Relaxed point defects in ZnInGeAs3 (Cm)

Each is one defect in a periodic cell, named by the atoms that it adds and removes. Nearby atoms may have rearranged, and its site needn't be the most stable one. Unless it was free, the lattice is the bulk crystal's, which may come from another functional.

V in place of one Ge atom (As24Ge7In8VZn8, charge +1), relaxed in HSE06:
48
Lattice="2.4732 8.1638 -5.2507 2.4732 -8.1638 -5.2507 -11.0573 0 -5.2352" pbc="T T T"
As -3.075 -2.057 -12.622
As -3.083 2.051 -12.621
Ge -5.485 -2.037 -12.411
Ge -5.492 2.032 -12.416
As -6.181 -4.065 -11.12
As -6.177 0 -11.134
As -6.178 4.067 -11.125
Zn -1.801 -2.039 -10.501
Zn -8.573 -0.007 -10.501
Zn -1.797 2.032 -10.507
Zn -8.577 4.061 -10.487
As -9.064 -6.119 -9.303
As -2.312 -4.086 -9.296
As -9.077 -2.03 -9.262
As -2.298 -0.001 -9.294
As -9.067 2.02 -9.262
As -2.302 4.076 -9.295
As -9.058 6.116 -9.295
In 1.901 -2.026 -8.854
In 1.895 2.027 -8.86
In -4.883 -4.065 -8.823
In -4.87 0.002 -8.842
In -4.877 4.066 -8.833
As 1.201 -4.077 -7.389
As -5.568 -2.021 -7.358
As 1.212 -0.001 -7.384
As -5.563 2.025 -7.361
As 1.205 4.059 -7.374
Ge -1.196 -4.018 -7.181
Ge -1.189 -0.005 -7.171
Ge -1.198 4.015 -7.172
Ge -7.969 -2.045 -7.135
Ge -7.965 2.046 -7.134
As -1.848 -6.097 -5.966
As -1.889 -2.012 -5.882
As -8.634 0.003 -5.859
As -1.885 2.003 -5.876
As -1.855 6.078 -5.946
Zn 2.475 -4.062 -5.263
Zn -4.284 -2.047 -5.254
Zn -4.278 2.051 -5.263
Zn -11.034 -0.003 -5.247
As -4.683 0.004 -3.888
In -0.595 -2.066 -3.584
In -7.344 0.001 -3.553
In -0.582 2.05 -3.586
As -1.406 -0.005 -2.118
V -3.714 -0.014 -1.791

V in place of one Ge atom (As24Ge7In8VZn8, charge -2, atomic moments summing to 2.5 μB), loosely relaxed in HSE06:
48
Lattice="2.4732 8.1638 -5.2507 2.4732 -8.1638 -5.2507 -11.0573 0 -5.2352" pbc="T T T"
As -3.088 -2.011 -12.617
As -3.085 2.001 -12.618
Ge -5.489 -2.045 -12.416
Ge -5.485 2.038 -12.413
V 1.185 -0.005 -12.185
As -6.172 -4.099 -11.134
As -6.174 -0.002 -11.121
As -6.172 4.099 -11.138
Zn -1.785 -2.091 -10.482
Zn -1.771 2.09 -10.49
As -9.076 -6.15 -9.279
As -2.308 -4.113 -9.272
As -9.064 -2.053 -9.304
As -2.259 0.003 -9.307
As -9.06 2.05 -9.306
As -2.312 4.104 -9.272
As -9.081 6.149 -9.282
In 1.85 -2.091 -8.876
In 1.856 2.08 -8.868
In -4.87 -4.121 -8.829
In -4.833 -0.005 -8.838
In -4.875 4.116 -8.832
As 1.198 -4.1 -7.37
As -5.549 -2.06 -7.398
As 1.203 -0.009 -7.425
As -5.549 2.05 -7.402
As 1.194 4.091 -7.372
Ge -7.953 -2.03 -7.178
Ge -7.952 2.028 -7.178
Ge -1.212 -4.01 -7.125
Ge -1.205 -0.004 -7.138
Ge -1.22 4.003 -7.123
As -1.879 -5.975 -5.902
As -1.883 -1.994 -5.864
As -8.625 0.001 -5.873
As -1.891 1.99 -5.867
As -1.894 5.966 -5.903
Zn 2.479 -4.11 -5.266
Zn 2.469 -0.001 -5.293
Zn 2.477 4.109 -5.269
Zn -4.305 -1.991 -5.243
Zn -4.314 1.985 -5.245
As -4.716 -0.005 -3.972
In -7.251 -0.006 -3.618
In -0.583 1.985 -3.552
In -0.583 -1.985 -3.545
As -1.315 0.002 -2.111
Zn 0.027 0.002 -0.083

Mn in place of one In atom (As24Ge8In7MnZn8, charge +4, atomic moments summing to 3.7 μB), relaxed in r2SCAN+rVV10:
48
Lattice="2.4732 8.1638 -5.2507 2.4732 -8.1638 -5.2507 -11.0573 0 -5.2352" pbc="T T T"
As -3.031 -1.887 -12.654
As -3.056 1.86 -12.669
Ge -5.472 -1.97 -12.412
Ge -5.485 2.034 -12.402
As -6.162 -4.023 -11.132
As -6.205 0.027 -11.119
As -6.167 4.086 -11.137
Zn -8.56 -4.023 -10.493
Zn -1.813 -2.042 -10.506
Zn -1.813 2.021 -10.513
Zn -8.565 4.077 -10.51
As -9.04 -6.09 -9.307
As -2.294 -4.103 -9.331
As -2.285 -0.018 -9.31
As -9.069 2.044 -9.263
As -2.289 4.075 -9.344
As -9.047 6.128 -9.313
As -9.071 -1.998 -9.249
In 1.901 -2.065 -8.861
In 1.91 2.008 -8.855
In -4.861 -4.155 -8.825
In -4.875 0.006 -8.823
In -4.861 4.146 -8.837
As -5.54 -2.087 -7.377
As 1.217 -0.032 -7.353
As -5.533 2.08 -7.362
As 1.207 -4.091 -7.327
As 1.195 4.032 -7.344
Ge -1.22 -4.083 -7.161
Ge -1.202 -0.02 -7.154
Ge -1.23 4.029 -7.167
Ge -7.953 -2.003 -7.109
Ge -7.95 2.088 -7.122
As -1.902 -6.143 -5.89
As -1.913 -2.046 -5.874
As -1.924 1.994 -5.868
As -1.908 6.082 -5.892
As -8.578 0.044 -5.776
Zn -4.299 -2.033 -5.277
Zn -11.037 0.022 -5.267
Zn 2.472 0.025 -5.267
Zn -4.318 2.002 -5.244
As -4.921 -0.032 -4.025
In -0.592 -2.086 -3.577
Mn -7.339 -0.013 -3.591
In -0.596 2.04 -3.575
As -1.289 -0.03 -2.11
Ge -3.717 -0.033 -1.914

Mn in place of one In atom (As24Ge8In7MnZn8, charge +2, atomic moments summing to 2.5 μB), relaxed in r2SCAN+rVV10:
48
Lattice="2.4732 8.1638 -5.2507 2.4732 -8.1638 -5.2507 -11.0573 0 -5.2352" pbc="T T T"
As -3.053 -1.89 -12.661
As -3.064 1.852 -12.682
Ge -5.494 -1.993 -12.408
Ge -5.496 2.002 -12.409
As -6.166 -4.054 -11.129
As -6.217 0.007 -11.108
As -6.17 4.061 -11.132
Zn -8.558 -4.05 -10.477
Zn -1.806 -2.027 -10.519
Zn -1.8 2.024 -10.523
Zn -8.569 4.066 -10.5
As -9.04 -6.113 -9.309
As -2.295 -4.094 -9.329
As -9.064 -2.017 -9.266
As -2.303 -0.005 -9.313
As -9.063 2.046 -9.257
As -2.289 4.085 -9.33
As -9.044 6.123 -9.316
In 1.911 2.032 -8.851
In -4.861 -4.149 -8.825
In 1.902 -2.059 -8.846
In -4.877 -0.008 -8.825
In -4.855 4.133 -8.833
As -5.554 -2.084 -7.368
As 1.206 -0.009 -7.372
As -5.538 2.066 -7.36
As 1.204 4.054 -7.351
As 1.213 -4.077 -7.335
Ge -1.208 -4.064 -7.167
Ge -1.21 -0.006 -7.166
Ge -1.217 4.057 -7.164
Ge -7.964 -2.037 -7.121
Ge -7.946 2.058 -7.115
As -1.901 -6.115 -5.894
As -1.908 -2.028 -5.872
As -1.903 2.016 -5.865
As -1.905 6.106 -5.884
As -8.577 0.014 -5.772
Zn -4.304 -2.031 -5.276
Zn -11.039 0.012 -5.26
Zn 2.441 0.017 -5.257
Zn -4.304 2.014 -5.256
As -4.914 -0.018 -4.013
In -0.584 -2.066 -3.584
Mn -7.332 -0.022 -3.596
In -0.59 2.045 -3.567
As -1.275 -0.022 -2.118
Ge -3.697 -0.01 -1.906

Mn in place of one In atom (As24Ge8In7MnZn8, atomic moments summing to 3.8 μB), loosely relaxed in r2SCAN+rVV10:
48
Lattice="2.4732 8.1638 -5.2507 2.4732 -8.1638 -5.2507 -11.0573 0 -5.2352" pbc="T T T"
As -3.109 -1.887 -12.646
As -3.036 1.859 -12.631
Ge -5.516 -2.058 -12.378
Ge -5.466 1.976 -12.395
As -6.191 -4.119 -11.116
As -6.225 -0.022 -11.105
As -6.169 4.05 -11.143
Zn -8.579 -4.106 -10.485
Zn -1.834 -2.014 -10.532
Zn -1.819 2.067 -10.501
Zn -8.557 4.054 -10.478
As -9.035 -6.159 -9.292
As -2.287 -4.08 -9.324
As -9.074 -2.059 -9.303
As -2.284 0.017 -9.286
As -9.074 2.026 -9.276
As -2.301 4.123 -9.306
As -9.05 6.105 -9.294
In 1.897 -2.047 -8.865
In -4.853 -4.182 -8.824
In -4.866 -0.009 -8.824
In 1.917 2.043 -8.846
In -4.88 4.163 -8.825
As 1.209 -4.066 -7.36
As -5.556 -2.099 -7.383
As 1.226 -0.005 -7.382
As -5.553 2.074 -7.374
As 1.224 4.071 -7.356
Ge -1.211 -4.047 -7.16
Ge -7.974 -2.064 -7.163
Ge -1.196 4.096 -7.163
Ge -1.187 0.015 -7.149
Ge -7.966 1.998 -7.133
As -1.897 -6.091 -5.879
As -1.919 -2.005 -5.872
As -1.891 2.052 -5.884
As -1.912 6.142 -5.901
As -8.567 -0.05 -5.807
Zn -4.332 -1.974 -5.261
Zn -10.989 -0.027 -5.254
Zn 2.445 -0.007 -5.253
Zn -4.274 2.026 -5.278
As -4.91 0.053 -4.013
In -0.587 -2.044 -3.581
Mn -7.34 -0.024 -3.595
In -0.592 2.048 -3.578
As -1.255 0 -2.109
Ge -3.682 0.031 -1.924

Mn in place of one In atom (As24Ge8In7MnZn8, charge -2, atomic moments summing to 3.8 μB), loosely relaxed in r2SCAN+rVV10:
48
Lattice="2.4732 8.1638 -5.2507 2.4732 -8.1638 -5.2507 -11.0573 0 -5.2352" pbc="T T T"
As -3.087 -1.945 -12.654
As -3.07 1.908 -12.667
Ge -5.477 -2.098 -12.351
Ge -5.462 2.076 -12.346
As -6.168 -0.018 -11.163
As -6.177 -4.151 -11.124
As -6.191 4.149 -11.15
Zn -1.853 2.056 -10.554
Zn -8.549 -4.093 -10.478
Zn -1.855 -2.059 -10.546
Zn -8.549 -0.005 -10.525
Zn -8.552 4.097 -10.477
As -9.039 -6.125 -9.259
As -2.318 -4.088 -9.302
As -9.05 -2.03 -9.314
As -2.301 0.001 -9.328
As -9.05 2.027 -9.316
As -2.333 4.076 -9.311
As -9.041 6.134 -9.266
In 1.906 -2.055 -8.862
In -4.893 -0.006 -8.854
In -4.911 -4.144 -8.794
In 1.912 2.055 -8.843
In -4.929 4.132 -8.819
As 1.222 -4.088 -7.36
As -5.552 -2.045 -7.364
As 1.208 -0.007 -7.386
As -5.549 2.037 -7.368
As 1.206 4.088 -7.35
Ge -1.205 -4.082 -7.164
Ge -1.213 -0.013 -7.177
Ge -1.216 4.075 -7.173
Ge -7.982 -1.981 -7.131
Ge -7.977 1.993 -7.136
As -1.906 -6.118 -5.875
As -1.911 -2.044 -5.875
As -1.914 2.024 -5.886
As -1.911 6.122 -5.895
As -8.58 0.015 -5.759
Zn -4.311 -2.015 -5.238
Zn -10.973 0.006 -5.225
Zn -4.31 2.002 -5.237
As -4.85 -0.008 -4.028
In -0.568 -2.03 -3.578
Mn -7.325 -0.018 -3.6
In -0.57 2.025 -3.59
As -1.24 0.002 -2.08
Ge -3.673 0.007 -1.944

Mn in place of one In atom (As24Ge8In7MnZn8, charge -4, atomic moments summing to 2.6 μB), loosely relaxed in r2SCAN+rVV10:
48
Lattice="2.4732 8.1638 -5.2507 2.4732 -8.1638 -5.2507 -11.0573 0 -5.2352" pbc="T T T"
As -3.024 1.862 -12.666
As -3.026 -1.88 -12.641
Ge -5.435 -2.097 -12.338
Ge -5.433 2.089 -12.341
As -6.166 -0.004 -11.158
As -6.194 4.196 -11.15
As -6.168 -4.209 -11.135
Zn -8.54 -4.136 -10.5
Zn -1.811 -2.062 -10.532
Zn -8.551 -0.009 -10.522
Zn -1.839 2.061 -10.539
Zn -8.563 4.13 -10.487
As -9.047 -6.144 -9.256
As -2.314 -4.084 -9.309
As -9.036 -2.068 -9.349
As -2.304 -0.009 -9.32
As -9.039 2.048 -9.35
As -2.34 4.081 -9.316
As -9.063 6.135 -9.245
In -4.904 -4.194 -8.803
In 1.885 -2.061 -8.842
In -4.901 0.002 -8.835
In 1.903 2.09 -8.837
In -4.926 4.196 -8.816
As 1.201 -4.11 -7.359
As -5.566 -2.082 -7.393
As 1.209 0.016 -7.388
As -5.565 2.083 -7.385
As 1.207 4.124 -7.355
Ge -1.215 -0.01 -7.166
Ge -1.23 4.049 -7.155
Ge -1.228 -4.071 -7.149
Ge -8.001 -1.926 -7.132
Ge -8.001 1.916 -7.131
As -1.9 -6.067 -5.869
As -1.919 -2.027 -5.875
As -1.941 1.987 -5.878
As -1.887 6.071 -5.887
As -8.597 -0.002 -5.628
Zn -4.333 -2.016 -5.26
Zn -10.986 -0.01 -5.221
Zn -4.342 1.996 -5.249
As -4.911 -0.016 -4.068
In -0.549 -2.011 -3.599
Mn -7.307 -0.026 -3.611
In -0.561 2.028 -3.618
As -1.194 0.01 -2.104
Ge -3.685 0.005 -1.953

Mn in place of one In atom (As24Ge8In7MnZn8, charge -3, atomic moments summing to 3.2 μB), loosely relaxed in r2SCAN+rVV10:
48
Lattice="2.4732 8.1638 -5.2507 2.4732 -8.1638 -5.2507 -11.0573 0 -5.2352" pbc="T T T"
As -3.067 -1.926 -12.653
As -3.033 1.855 -12.669
Ge -5.465 -2.099 -12.353
Ge -5.443 2.062 -12.338
As -6.202 4.191 -11.172
As -6.164 -4.162 -11.122
As -6.183 -0.044 -11.145
Zn -8.545 -4.108 -10.485
Zn -1.847 -2.069 -10.545
Zn -1.855 2.051 -10.545
Zn -8.563 4.119 -10.496
As -9.039 -6.13 -9.262
As -2.316 -4.09 -9.307
As -9.06 -2.055 -9.316
As -2.301 -0.019 -9.327
As -9.035 2.04 -9.344
As -2.333 4.078 -9.308
As -9.044 6.138 -9.268
In 1.899 -2.052 -8.859
In -4.899 -4.177 -8.777
In -4.894 -0.02 -8.84
In 1.913 2.062 -8.846
In -4.937 4.17 -8.848
As 1.231 -4.091 -7.362
As -5.566 -2.065 -7.359
As 1.203 -0.002 -7.393
As -5.555 2.063 -7.393
As 1.192 4.097 -7.363
Ge -1.2 -4.089 -7.165
Ge -1.222 -0.015 -7.171
Ge -1.231 4.069 -7.158
Ge -7.999 -1.927 -7.121
Ge -7.987 1.968 -7.14
As -1.914 -6.108 -5.879
As -1.912 -2.049 -5.876
As -1.929 2.022 -5.878
As -1.913 6.111 -5.894
As -8.56 0.037 -5.676
Zn 2.49 -0.023 -5.289
Zn -4.335 2.004 -5.255
Zn -4.313 -2.01 -5.238
Zn -10.949 0.012 -5.212
As -4.872 0.001 -4.035
In -0.574 -2.01 -3.58
Mn -7.307 -0.032 -3.596
In -0.555 2.032 -3.605
As -1.218 0.024 -2.075
Ge -3.67 0.008 -1.95

Mn in place of one In atom (As24Ge8In7MnZn8, charge -1, atomic moments summing to 4.4 μB), relaxed in r2SCAN+rVV10:
48
Lattice="2.4732 8.1638 -5.2507 2.4732 -8.1638 -5.2507 -11.0573 0 -5.2352" pbc="T T T"
As -3.064 -1.928 -12.659
As -3.062 1.911 -12.657
Ge -5.459 -2.048 -12.388
Ge -5.458 2.034 -12.388
As -6.175 -4.096 -11.12
As -6.199 -0.006 -11.124
As -6.174 4.088 -11.121
Zn -8.561 -4.096 -10.493
Zn -1.847 -2.046 -10.534
Zn -1.843 2.054 -10.532
Zn -8.559 4.082 -10.495
As -9.05 -6.134 -9.279
As -2.298 -4.087 -9.31
As -9.065 -2.051 -9.296
As -2.292 0.003 -9.302
As -9.064 2.041 -9.294
As -2.302 4.094 -9.312
As -9.049 6.121 -9.28
In 1.902 -2.049 -8.854
In -4.876 -4.149 -8.798
In -4.873 -0.009 -8.829
In 1.901 2.04 -8.85
In -4.88 4.131 -8.796
As 1.213 -4.082 -7.363
As -5.555 -2.068 -7.365
As 1.216 -0.007 -7.373
As -5.551 2.048 -7.361
As 1.211 4.074 -7.363
Ge -1.206 -4.08 -7.163
Ge -1.2 0 -7.159
Ge -1.208 4.081 -7.166
Ge -7.974 -2.023 -7.144
Ge -7.97 2.014 -7.142
As -1.909 -6.121 -5.884
As -1.911 -2.035 -5.882
As -1.91 2.038 -5.882
As -1.912 6.124 -5.885
As -8.603 -0.004 -5.817
Zn 2.475 -0.006 -5.26
Zn -4.305 -1.993 -5.24
Zn -10.997 -0.006 -5.244
Zn -4.299 2.002 -5.236
As -4.879 0.005 -4.014
In -0.584 -2.04 -3.589
Mn -7.354 -0.008 -3.62
In -0.584 2.034 -3.588
As -1.257 -0.005 -2.099
Ge -3.683 0.001 -1.935

Mn in place of one In atom (As24Ge8In7MnZn8, charge +1, atomic moments summing to 3.1 μB), loosely relaxed in r2SCAN+rVV10:
48
Lattice="2.4732 8.1638 -5.2507 2.4732 -8.1638 -5.2507 -11.0573 0 -5.2352" pbc="T T T"
As -3.079 -1.903 -12.702
As -3.013 1.854 -12.688
Ge -5.506 -2.037 -12.414
Ge -5.463 1.959 -12.437
As -6.184 -4.083 -11.124
As -6.215 -0.022 -11.124
As -6.168 4.009 -11.147
Zn -1.814 -1.995 -10.556
Zn -8.577 -4.072 -10.472
Zn -1.801 2.052 -10.519
Zn -8.563 4.043 -10.466
As -9.053 -6.139 -9.315
As -2.285 -4.07 -9.34
As -9.067 -2.038 -9.266
As -2.301 0.014 -9.3
As -2.295 4.112 -9.318
As -9.06 6.105 -9.314
As -9.061 2.018 -9.245
In 1.893 -2.05 -8.853
In -4.849 -4.134 -8.833
In -4.878 -0.016 -8.831
In 1.908 2.043 -8.832
In -4.871 4.103 -8.838
As -5.559 -2.086 -7.358
As 1.224 -0.01 -7.37
As -5.551 2.048 -7.353
As 1.207 -4.062 -7.347
As 1.221 4.062 -7.34
Ge -1.215 -4.034 -7.165
Ge -1.191 0.014 -7.162
Ge -1.198 4.084 -7.166
Ge -7.971 -2.078 -7.12
Ge -7.957 2.014 -7.096
As -1.889 -6.084 -5.882
As -1.925 -1.997 -5.868
As -1.894 2.041 -5.882
As -1.9 6.135 -5.899
As -8.617 -0.047 -5.77
Zn -11.042 -0.014 -5.26
Zn -4.28 2.027 -5.263
Zn -4.338 -1.973 -5.243
Zn 2.448 -0.004 -5.24
As -4.927 0.054 -3.962
In -0.586 -2.06 -3.583
Mn -7.338 -0.031 -3.618
In -0.591 2.06 -3.58
As -1.249 -0.003 -2.126
Ge -3.66 0.034 -1.895

Mn in place of one In atom (As24Ge8In7MnZn8, atomic moments summing to 3.9 μB), relaxed in HSE06:
48
Lattice="2.4732 8.1638 -5.2507 2.4732 -8.1638 -5.2507 -11.0573 0 -5.2352" pbc="T T T"
As -3.128 -1.92 -12.623
As -3.069 1.886 -12.618
Ge -5.52 -2.067 -12.38
Ge -5.478 1.992 -12.395
As -6.175 -4.125 -11.113
As -6.195 -0.021 -11.106
As -6.158 4.061 -11.135
Zn -8.578 -4.103 -10.49
Zn -1.824 -2.021 -10.519
Zn -1.818 2.071 -10.5
Zn -8.563 4.059 -10.489
As -9.045 -6.152 -9.281
As -2.298 -4.088 -9.3
As -9.078 -2.059 -9.295
As -2.293 0.018 -9.281
As -9.076 2.028 -9.278
As -2.312 4.124 -9.286
As -9.056 6.107 -9.286
In 1.897 -2.043 -8.856
In -4.863 -4.181 -8.815
In -4.866 -0.012 -8.819
In 1.914 2.042 -8.842
In -4.888 4.158 -8.815
As 1.204 -4.07 -7.378
As -5.564 -2.095 -7.388
As 1.212 -0.004 -7.392
As -5.567 2.063 -7.386
As 1.214 4.076 -7.379
Ge -1.203 -4.057 -7.157
Ge -7.974 -2.06 -7.168
Ge -1.191 0.015 -7.155
Ge -1.192 4.104 -7.162
Ge -7.973 1.995 -7.145
As -1.881 -6.099 -5.878
As -1.891 -2.012 -5.876
As -1.872 2.058 -5.887
As -1.888 6.148 -5.894
As -8.58 -0.046 -5.842
Zn -4.313 -1.982 -5.262
Zn -11.001 -0.022 -5.257
Zn 2.459 -0.008 -5.259
Zn -4.269 2.028 -5.281
As -4.881 0.048 -4.007
In -0.586 -2.039 -3.579
Mn -7.348 -0.028 -3.601
In -0.589 2.045 -3.577
As -1.264 0.001 -2.122
Ge -3.674 0.03 -1.932

Mn in place of one In atom (As24Ge8In7MnZn8, charge -1, atomic moments summing to 4.5 μB), relaxed in HSE06:
48
Lattice="2.4732 8.1638 -5.2507 2.4732 -8.1638 -5.2507 -11.0573 0 -5.2352" pbc="T T T"
As -3.082 -1.95 -12.646
As -3.077 1.928 -12.647
Ge -5.463 -2.057 -12.387
Ge -5.458 2.049 -12.387
As -6.167 -4.099 -11.112
As -6.175 -0.002 -11.127
As -6.17 4.093 -11.112
Zn -8.566 -4.099 -10.492
Zn -1.837 -2.052 -10.526
Zn -8.576 -0.004 -10.498
Zn -1.834 2.056 -10.526
Zn -8.568 4.089 -10.494
As -9.058 -6.137 -9.263
As -2.309 -4.089 -9.287
As -9.068 -2.052 -9.285
As -2.296 0.002 -9.296
As -9.067 2.043 -9.285
As -2.31 4.09 -9.288
As -9.058 6.129 -9.266
In -4.886 -4.147 -8.79
In 1.9 -2.049 -8.849
In -4.872 -0.007 -8.829
In 1.899 2.04 -8.848
In -4.887 4.131 -8.791
As 1.206 -4.089 -7.379
As -5.562 -2.06 -7.38
As 1.204 -0.006 -7.386
As -5.564 2.044 -7.381
As 1.205 4.078 -7.38
Ge -1.201 -4.086 -7.161
Ge -1.202 -0.003 -7.164
Ge -1.202 4.085 -7.161
Ge -7.97 -2.026 -7.148
Ge -7.972 2.016 -7.147
As -1.888 -6.129 -5.885
As -1.895 -2.04 -5.883
As -1.89 2.04 -5.886
As -1.889 6.13 -5.883
As -8.605 -0.005 -5.847
Zn -11.006 -0.002 -5.254
Zn -4.301 -2.004 -5.24
Zn -4.296 2.011 -5.244
As -4.854 0.006 -4.019
In -0.584 -2.038 -3.588
Mn -7.357 -0.012 -3.619
In -0.582 2.029 -3.587
As -1.269 -0.006 -2.117
Ge -3.68 -0.002 -1.948

Mn in place of one In atom (As24Ge8In7MnZn8, charge +4, atomic moments summing to 3.9 μB), relaxed in HSE06:
48
Lattice="2.4732 8.1638 -5.2507 2.4732 -8.1638 -5.2507 -11.0573 0 -5.2352" pbc="T T T"
As -3.072 1.9 -12.65
As -3.041 -1.919 -12.627
Ge -5.464 -1.972 -12.401
Ge -5.484 2.043 -12.394
As -6.144 -4.031 -11.142
As -6.191 0.03 -11.128
As -6.145 4.102 -11.144
Zn -8.55 -4.043 -10.514
Zn -1.811 -2.049 -10.478
Zn -1.814 2.018 -10.49
Zn -8.555 4.086 -10.515
As -9.055 -6.09 -9.278
As -2.309 -4.115 -9.303
As -2.294 -0.023 -9.284
As -9.079 2.043 -9.252
As -2.294 4.078 -9.318
As -9.053 6.126 -9.282
As -9.086 -2.017 -9.248
In 1.896 -2.068 -8.866
In 1.901 2.008 -8.855
In -4.871 -4.145 -8.822
In -4.882 0.008 -8.834
In -4.86 4.152 -8.838
As -5.546 -2.074 -7.386
As 1.211 -0.037 -7.367
As -5.532 2.08 -7.384
As 1.188 4.031 -7.352
As 1.196 -4.096 -7.344
Ge -1.219 -4.088 -7.157
Ge -1.196 -0.026 -7.15
Ge -1.224 4.032 -7.161
Ge -7.952 -1.992 -7.128
Ge -7.937 2.094 -7.135
As -1.891 -6.146 -5.895
As -1.9 -2.052 -5.878
As -1.898 1.993 -5.877
As -1.899 6.08 -5.898
As -8.593 0.052 -5.837
Zn -4.299 -2.039 -5.272
Zn 2.476 0.018 -5.275
Zn -4.305 2.015 -5.26
As -4.883 -0.024 -4.019
In -0.599 -2.085 -3.576
Mn -7.351 -0.011 -3.607
In -0.599 2.035 -3.575
As -1.304 -0.033 -2.116
Ge -3.721 -0.034 -1.911
Zn 0.009 0.025 -0.028

Mn in place of one In atom (As24Ge8In7MnZn8, charge -2, atomic moments summing to 3.9 μB), relaxed in HSE06:
48
Lattice="2.4732 8.1638 -5.2507 2.4732 -8.1638 -5.2507 -11.0573 0 -5.2352" pbc="T T T"
As -3.075 1.914 -12.655
As -3.087 -1.952 -12.641
Ge -5.476 -2.117 -12.341
Ge -5.469 2.088 -12.324
As -6.154 -0.032 -11.175
As -6.172 -4.189 -11.122
As -6.185 4.199 -11.139
Zn -8.558 -4.11 -10.478
Zn -1.84 -2.055 -10.531
Zn -8.532 -0.003 -10.509
Zn -1.84 2.048 -10.539
Zn -8.564 4.114 -10.482
As -2.327 -4.087 -9.286
As -9.056 -2.039 -9.295
As -2.305 -0.002 -9.293
As -9.057 2.041 -9.298
As -2.337 4.075 -9.29
As -9.045 -6.129 -9.24
As -9.054 6.133 -9.248
In 1.905 -2.039 -8.852
In -4.897 -0.015 -8.87
In -4.916 -4.163 -8.793
In 1.917 2.042 -8.844
In -4.93 4.152 -8.816
As 1.21 -4.083 -7.378
As -5.567 -2.051 -7.385
As 1.2 0 -7.381
As -5.56 2.037 -7.4
As 1.202 4.08 -7.378
Ge -1.201 -4.09 -7.168
Ge -1.207 -0.005 -7.165
Ge -1.207 4.082 -7.173
Ge -7.977 -1.967 -7.143
Ge -7.969 1.98 -7.15
As -1.886 -6.129 -5.885
As -1.894 -2.048 -5.882
As -1.895 2.041 -5.886
As -1.89 6.133 -5.895
As -8.592 0.013 -5.838
Zn -4.307 -2.025 -5.244
Zn -10.985 0.007 -5.215
Zn -4.31 2.015 -5.25
As -4.846 -0.003 -4.028
In -0.568 -2.032 -3.583
Mn -7.341 -0.018 -3.599
In -0.57 2.029 -3.586
As -1.255 -0.003 -2.095
Ge -3.672 0.003 -1.956

Mn in place of one In atom (As24Ge8In7MnZn8, charge -4, atomic moments summing to 2.9 μB), relaxed in HSE06:
48
Lattice="2.4732 8.1638 -5.2507 2.4732 -8.1638 -5.2507 -11.0573 0 -5.2352" pbc="T T T"
As -3.068 -1.924 -12.634
As -3.074 1.926 -12.648
Ge -5.466 -2.111 -12.336
Ge -5.468 2.102 -12.337
As -6.153 -0.006 -11.163
As -6.154 -4.215 -11.136
As -6.175 4.21 -11.15
Zn -8.541 -4.14 -10.498
Zn -1.802 -2.081 -10.538
Zn -8.547 -0.019 -10.523
Zn -1.826 2.059 -10.537
Zn -8.559 4.119 -10.487
As -2.316 -4.087 -9.285
As -9.064 -2.076 -9.33
As -2.302 -0.022 -9.323
As -9.058 2.036 -9.327
As -2.335 4.068 -9.292
As -9.059 -6.145 -9.25
As -9.071 6.124 -9.242
In 1.881 -2.062 -8.86
In 1.894 2.088 -8.861
In -4.905 -4.164 -8.799
In -4.893 0.01 -8.847
In -4.919 4.185 -8.82
As 1.199 -4.092 -7.37
As -5.556 -2.054 -7.387
As 1.22 0.015 -7.411
As -5.551 2.079 -7.386
As 1.197 4.1 -7.368
Ge -1.193 -0.012 -7.189
Ge -1.216 -4.031 -7.146
Ge -7.984 -1.931 -7.149
Ge -7.976 1.931 -7.146
Ge -1.227 4.009 -7.148
As -1.886 -6.026 -5.897
As -1.898 -2.001 -5.892
As -1.907 1.966 -5.887
As -1.868 6.037 -5.911
As -8.605 0.007 -5.718
Zn -4.309 -2.02 -5.231
Zn -11.011 -0.013 -5.229
Zn -4.311 1.993 -5.23
As -4.853 -0.014 -4.009
In -0.575 -2.015 -3.593
Mn -7.328 -0.007 -3.586
In -0.574 2.03 -3.607
As -1.248 0.009 -2.115
Ge -3.696 0.004 -1.892

Mn in place of one In atom (As24Ge8In7MnZn8, charge -3, atomic moments summing to 3.4 μB), relaxed in HSE06:
48
Lattice="2.4732 8.1638 -5.2507 2.4732 -8.1638 -5.2507 -11.0573 0 -5.2352" pbc="T T T"
As -3.075 1.921 -12.652
As -3.096 -1.961 -12.638
Ge -5.482 -2.129 -12.355
Ge -5.475 2.062 -12.311
As -6.162 -0.079 -11.165
As -6.172 4.22 -11.157
As -6.165 -4.187 -11.124
Zn -8.564 -4.12 -10.476
Zn -1.8 -2.063 -10.539
Zn -8.547 -0.017 -10.508
Zn -1.825 2.059 -10.535
Zn -8.553 4.122 -10.499
As -2.32 -4.084 -9.297
As -9.077 -2.05 -9.289
As -2.301 -0.012 -9.309
As -9.051 2.052 -9.308
As -2.323 4.076 -9.284
As -9.067 6.13 -9.251
As -9.051 -6.142 -9.233
In 1.876 -2.05 -8.883
In -4.893 -0.019 -8.864
In 1.898 2.059 -8.854
In -4.9 -4.156 -8.779
In -4.91 4.16 -8.834
As 1.218 -4.083 -7.384
As -5.562 -2.049 -7.368
As 1.211 -0.009 -7.394
As -5.552 2.055 -7.403
As 1.187 4.074 -7.372
Ge -1.203 -4.046 -7.162
Ge -1.202 -0.042 -7.168
Ge -7.963 1.987 -7.163
Ge -7.979 -1.938 -7.146
Ge -1.234 4.028 -7.129
As -1.881 -6.031 -5.892
As -1.894 -2.036 -5.88
As -1.886 1.962 -5.892
As -1.867 6.096 -5.935
As -8.594 0.04 -5.825
Zn -4.297 -2.012 -5.217
Zn -10.992 0.005 -5.231
Zn -4.293 2.005 -5.244
As -4.849 0.009 -4.013
In -0.599 -2.032 -3.566
Mn -7.333 -0.016 -3.595
In -0.58 2.022 -3.597
As -1.26 0.011 -2.106
Ge -3.699 0.049 -1.896
